Relaxed surfaces of Cu3SiAlBe3Te8 (P-4)

Miller indices refer to the conventional cell with roughly a = 5.8 Å, c = 11.5 Å. A slab's termination, or an adsorbate's site, needn't be the most stable one. Unless it was free, the lattice is the bulk crystal's, which may come from another functional.

A (110) slab (3 Al, 9 Be, 9 Cu, 3 Si and 24 Te atoms), relaxed in r2SCAN+rVV10 with the first 16 atoms held:
48
Lattice="8.2647 0 0 0 11.5613 0 0 0 24.7406" pbc="T T F"
Te 8.206 1.486 11.328
Cu 2.066 2.886 11.344
Be 6.199 2.881 11.344
Te 4.064 7.268 11.262
Be 2.066 8.681 11.344
Cu 6.199 8.675 11.344
Te 4.191 1.486 11.36
Te 0.068 7.268 11.426
Te 6.28 4.293 13.342
Si 0 0 13.41
Cu 4.132 0 13.41
Be 0 5.781 13.41
Al 4.132 5.781 13.41
Te 2.082 10.075 13.352
Te 1.984 4.293 13.478
Te 6.182 10.075 13.469
Te 0.119 1.46 6.837
Te 8.143 7.262 7.061
Te 4.069 1.285 7.179
Te 4.191 7.026 7.154
Be 1.998 2.424 7.753
Cu 6.289 2.363 7.815
Cu 2.092 8.225 7.79
Be 6.082 8.239 7.772
Cu 0.009 0.237 9.049
Te 2.147 4.304 9.228
Al 0.008 5.829 9.193
Be 4.129 5.784 9.2
Te 6.277 10.121 9.233
Si 4.14 11.509 9.284
Te 6.124 4.313 9.401
Te 1.992 10.132 9.38
Te 4.23 1.548 15.423
Te 8.185 7.241 15.407
Te 0.121 1.489 15.517
Be 2.149 2.852 15.473
Be 6.189 8.656 15.484
Te 4.133 7.282 15.56
Cu 2.007 8.784 15.56
Cu 6.361 3.132 15.681
Al 7.956 5.026 16.722
Be 4.029 5.38 17
Cu 0.134 11.055 17.008
Si 4.181 11.387 17.273
Te 2.016 4.142 17.578
Te 6.225 9.951 17.587
Te 2.208 10.002 17.84
Te 5.879 4.255 17.998

A (110) slab (3 Al, 9 Be, 9 Cu, 3 Si and 24 Te atoms), relaxed in r2SCAN+rVV10 with the first 24 atoms held:
48
Lattice="8.2647 0 0 0 11.5613 0 0 0 26.7551" pbc="T T F"
Te 8.206 1.486 11.328
Cu 2.066 2.886 11.344
Be 6.199 2.881 11.344
Te 4.064 7.268 11.262
Be 2.066 8.681 11.344
Cu 6.199 8.675 11.344
Te 4.191 1.486 11.36
Te 0.068 7.268 11.426
Te 6.28 4.293 13.342
Si 0 0 13.41
Cu 4.132 0 13.41
Be 0 5.781 13.41
Al 4.132 5.781 13.41
Te 2.082 10.075 13.352
Te 1.984 4.293 13.478
Te 6.182 10.075 13.469
Te 8.197 7.268 15.395
Te 0.058 1.486 15.493
Te 4.074 1.486 15.46
Be 2.066 2.881 15.477
Cu 6.199 2.886 15.477
Cu 2.066 8.675 15.477
Be 6.199 8.681 15.477
Te 4.2 7.268 15.558
Te 8.114 7.159 7.127
Te 4.157 6.949 7.223
Cu 2.044 8.161 7.767
Be 6.062 8.153 7.788
Si 4.116 0.244 9.05
Te 2.153 4.153 9.141
Te 6.108 10.083 9.176
Te 6.127 4.184 9.328
Be 4.093 5.644 9.278
Al 0.042 5.676 9.274
Te 2.129 10.095 9.338
Cu 8.22 11.199 9.691
Al 7.884 4.85 16.29
Be 3.953 5.339 16.92
Te 1.894 4.257 17.525
Te 6.193 9.987 17.526
Si 4.062 11.379 17.48
Te 1.986 10 17.63
Cu 8.238 0.084 17.695
Te 5.893 4.366 17.89
Cu 1.813 2.107 18.868
Be 6.066 2.227 19.027
Te 4.033 1.153 19.616
Te 7.976 1.343 19.916

A (102) slab (3 Al, 9 Be, 9 Cu, 3 Si and 24 Te atoms), relaxed in r2SCAN+rVV10 with the first 16 atoms held:
48
Lattice="5.844 0 0 0 16.44 0 0 0 24.6833" pbc="T T F"
Te 1.471 12.263 11.24
Si 2.922 6.053 11.345
Cu 2.922 10.16 11.342
Be 2.922 14.273 11.345
Be 2.922 1.95 11.351
Te 1.491 3.932 11.353
Te 1.408 8.116 11.395
Te 1.567 16.351 11.382
Te 4.353 1.929 13.333
Cu 0 3.976 13.399
Te 4.436 6.081 13.408
Be 0 8.079 13.393
Te 4.373 10.035 13.444
Al 0 12.196 13.399
Te 4.277 14.288 13.423
Cu 0 16.309 13.402
Te 1.468 4.072 6.949
Te 1.379 0.069 6.992
Te 1.458 8.07 7.084
Te 1.265 12.173 7.154
Si 2.722 10.177 7.565
Cu 2.437 14.334 7.722
Be 2.466 2.078 7.765
Be 2.499 5.996 7.78
Cu 0.154 3.985 9.166
Te 4.378 6.027 9.246
Cu 0.03 8.089 9.244
Al 0.048 16.346 9.208
Te 4.315 2.025 9.338
Te 4.481 10.206 9.349
Be 5.832 12.27 9.288
Te 4.366 14.198 9.327
Te 1.473 8.076 15.346
Si 2.889 1.853 15.436
Te 1.499 4.02 15.466
Be 2.881 10.165 15.492
Te 1.559 12.216 15.492
Te 1.491 16.18 15.471
Cu 3.115 6.075 15.633
Be 3.043 14.231 15.583
Be 5.476 3.903 16.901
Al 5.226 7.974 16.879
Cu 5.37 12.072 16.953
Cu 5.391 16.228 16.997
Te 4.267 1.965 17.547
Te 4.013 10.067 17.637
Te 4.207 14.168 17.639
Te 4.41 5.786 17.856

A (111) slab (3 Al, 9 Be, 9 Cu, 3 Si and 24 Te atoms), relaxed in r2SCAN+rVV10 with the first 19 atoms held:
48
Lattice="8.2647 0 0 4.1323 12.2776 0 0 0 25.5288" pbc="T T F"
Cu 2.066 6.083 10.615
Be 6.199 6.088 10.616
Te 2.148 1.284 11.021
Te 6.117 1.238 11.149
Be 4.132 2.662 11.586
Al 8.265 2.662 11.586
Te 4.074 10.205 12.071
Te 8.323 10.194 12.101
Cu 6.199 11.518 12.557
Be 10.331 11.513 12.556
Te 6.215 6.725 12.976
Te 10.315 6.686 13.086
Si 4.132 8.105 13.532
Cu 8.265 8.105 13.532
Te 4.064 3.395 13.955
Te 8.333 3.34 14.109
Be 2.066 4.697 14.508
Cu 6.199 4.692 14.506
Te 10.413 12.17 14.912
Te 6.477 2.664 6.809
Te 2.064 2.406 7.159
Be 8.336 3.386 8.089
Te 8.079 11.475 8.085
Al 4.387 2.908 8.259
Te 3.956 11.567 8.319
Cu 5.968 0.781 8.581
Be 1.899 0.427 8.695
Te 10.255 8.06 8.956
Te 6.193 8.033 9.111
Cu 4.061 9.416 9.634
Si 8.266 9.454 9.642
Te 8.22 4.774 10.057
Te 4.211 4.679 10.192
Te 6.147 12.147 15.032
Al 4.154 1.319 15.58
Be 8.269 1.26 15.551
Cu 10.31 9.937 15.95
Be 6.284 9.965 15.904
Te 4.233 8.76 16.033
Te 8.212 8.67 16.08
Te 2.047 5.298 16.872
Cu 4.23 6.439 16.917
Te 6.341 5.21 17.043
Cu 2.1 2.958 17.745
Be 6.343 2.963 17.787
Te 8.252 1.629 17.923
Si 8.33 6.707 17.917
Te 4.294 1.791 18.109

A (101) slab (2 Al, 6 Be, 6 Cu, 2 Si and 16 Te atoms), relaxed in r2SCAN+rVV10 with the first 12 atoms held:
32
Lattice="5.844 0 0 0 12.9544 0 0 0 24.0672" pbc="T T F"
Te 1.491 6.991 10.418
Te 4.373 0.488 10.465
Be 2.922 5.111 11.046
Be 0 11.571 11.037
Te 1.567 3.187 11.722
Te 4.436 9.68 11.685
Be 2.922 1.205 12.346
Cu 0 7.682 12.346
Te 4.353 5.72 12.932
Te 1.471 12.22 12.884
Cu 2.922 10.257 13.648
Cu 0 3.788 13.651
Te 3.783 8.23 7.408
Te 1.196 2.016 7.503
Cu 5.742 9.489 8
Cu 2.524 0.388 8.834
Cu 5.494 6.984 8.751
Te 4.253 4.528 9.055
Te 1.441 11.003 9.091
Be 2.611 2.775 9.215
Al 5.793 2.552 9.731
Si 2.971 9 9.712
Te 4.312 1.807 14.207
Te 1.436 8.317 14.317
Si 2.889 6.293 14.987
Al 0.039 12.754 15.095
Be 2.504 2.286 15.699
Te 1.404 4.381 15.707
Be 5.383 8.681 15.719
Te 4.333 10.78 15.727
Te 4.308 6.931 16.884
Te 1.424 0.716 17.003

A (103) slab (4 Al, 12 Be, 12 Cu, 4 Si and 32 Te atoms), relaxed in r2SCAN+rVV10 with the first 24 atoms held:
64
Lattice="5.844 0 0 0 21.0008 0 0 0 26.7808" pbc="T T F"
Cu 0 1.486 11.155
Be 2.922 11.986 11.155
Te 4.436 3.549 11.575
Te 1.567 14.017 11.598
Be 0 5.511 11.951
Be 2.922 16.022 11.967
Te 4.373 7.42 12.384
Te 1.491 17.966 12.356
Al 0 9.547 12.764
Si 2.922 20.047 12.764
Te 1.408 1.06 13.216
Te 4.277 11.594 13.196
Cu 2.922 3.075 13.564
Cu 0 13.58 13.572
Te 1.471 5.157 13.876
Te 4.353 15.614 13.907
Be 2.922 7.108 14.372
Cu 0 17.608 14.372
Te 1.567 9.138 14.816
Te 4.436 19.671 14.792
Be 0 0.633 15.169
Be 2.922 11.144 15.185
Te 4.373 2.541 15.601
Te 1.491 13.087 15.574
Te 4.045 4.288 7.33
Te 1.227 15.168 7.274
Te 4.369 8.532 7.925
Cu 2.756 13.424 7.939
Te 1.426 18.998 8.041
Cu 0.489 4.094 8.414
Cu 5.288 6.28 8.399
Be 2.398 16.911 8.487
Te 1.473 1.815 9.078
Be 5.522 10.055 9.155
Te 4.435 12.24 9.222
Be 2.545 20.659 9.209
Si 2.93 3.883 9.513
Al 0.036 14.45 9.49
Te 1.449 5.983 9.989
Te 4.279 16.499 9.995
Cu 3.22 7.96 10.13
Cu 0.144 18.452 10.222
Te 1.542 9.955 10.66
Te 4.374 20.447 10.705
Al 0.039 4.627 16.027
Si 2.932 15.15 15.988
Te 4.39 6.81 16.37
Te 1.503 17.237 16.412
Cu 0.226 8.836 17.046
Cu 3.081 19.232 16.954
Te 1.475 0.257 17.092
Te 4.239 10.717 17.188
Cu 0.005 12.831 17.644
Be 2.949 2.256 17.66
Be 5.488 16.88 17.828
Be 2.628 6.287 17.855
Te 1.521 4.229 18.135
Te 4.302 14.824 18.079
Si 2.036 10.205 18.405
Al 5.272 20.942 18.668
Te 1.468 7.901 19.149
Te 4.421 18.572 19.068
Te 4.084 1.856 19.722
Te 1.148 11.962 19.759

A (110) slab (6 Al, 18 Be, 18 Cu, 6 Si and 48 Te atoms), relaxed in r2SCAN+rVV10:
96
Lattice="8.2647 0 0 0 23.1227 0 0 0 26.8207" pbc="T T F"
Te 0.052 1.486 7.014
Te 8.071 7.34 6.972
Te 4.137 7.121 7.103
Te 4.001 1.244 7.191
Cu 2.009 8.307 7.705
Be 6.028 8.352 7.716
Be 2.004 2.428 7.805
Cu 6.147 2.424 7.765
Te 2.389 15.969 8.868
Si 4.007 12 8.969
Cu 0.031 0.042 9.099
Be 4.112 5.864 9.147
Al 8.249 5.877 9.088
Te 6.053 10.3 9.073
Te 6.231 21.581 9.107
Te 2.137 4.368 9.178
Te 2.071 10.232 9.305
Te 6.266 15.826 9.323
Te 2.084 21.559 9.314
Si 4.181 23.021 9.327
Te 6.102 4.36 9.36
Cu 8.173 11.352 9.721
Be 4.243 17.036 9.92
Al 0.329 16.702 10.186
Te 4.082 7.384 11.143
Cu 6.223 8.825 11.18
Cu 1.966 14.799 11.169
Te 8.2 1.47 11.252
Cu 2.046 2.905 11.277
Be 6.191 2.892 11.326
Te 0.06 7.345 11.278
Be 2.049 8.77 11.262
Cu 6.259 20.354 11.3
Te 4.178 1.51 11.352
Te 4.04 13.166 11.363
Te 8.16 13.203 11.374
Be 6.06 14.508 11.399
Te 4.129 18.912 11.4
Be 2.085 20.337 11.404
Te 0.103 18.878 11.572
Be 0.007 5.893 13.231
Te 6.298 4.383 13.307
Al 4.122 5.872 13.252
Te 2.054 10.113 13.331
Cu 4.182 0.075 13.431
Si 8.262 0.081 13.389
Te 1.987 4.356 13.385
Te 6.168 10.169 13.361
Si 0.003 11.643 13.431
Cu 4.082 11.636 13.389
Te 6.278 15.918 13.436
Te 1.966 15.944 13.513
Te 2.097 21.73 13.459
Te 6.21 21.675 13.49
Al 4.142 17.433 13.569
Be 8.258 17.455 13.59
Te 8.162 7.317 15.249
Te 0.104 1.642 15.447
Be 2.204 2.946 15.422
Te 4.135 7.35 15.421
Be 6.18 8.776 15.417
Te 4.225 1.604 15.457
Cu 2.006 8.793 15.521
Te 4.087 13.071 15.468
Be 2.074 14.454 15.495
Cu 6.219 14.466 15.544
Te 8.204 18.906 15.542
Te 0.064 13.031 15.569
Be 6.215 20.331 15.559
Cu 2.042 20.386 15.641
Cu 6.299 3.238 15.652
Te 4.183 18.945 15.677
Al 7.935 5.14 16.634
Be 4.022 5.475 16.901
Cu 0.092 22.914 17.1
Te 1.999 4.264 17.498
Te 6.181 9.998 17.507
Si 4.084 11.46 17.494
Te 2.163 15.922 17.461
Te 6.193 21.793 17.516
Te 6.128 15.929 17.643
Te 2.034 10.019 17.713
Cu 8.234 11.603 17.721
Al 0.016 17.438 17.733
Be 4.152 17.425 17.674
Te 2.211 21.861 17.748
Si 4.257 0.438 17.852
Te 5.876 4.407 17.953
Be 6.26 13.989 19.016
Cu 2.118 13.985 19.055
Be 2.236 19.913 19.105
Cu 6.256 19.869 19.115
Te 4.263 12.805 19.63
Te 4.127 18.682 19.718
Te 8.212 13.048 19.807
Te 0.193 18.901 19.848
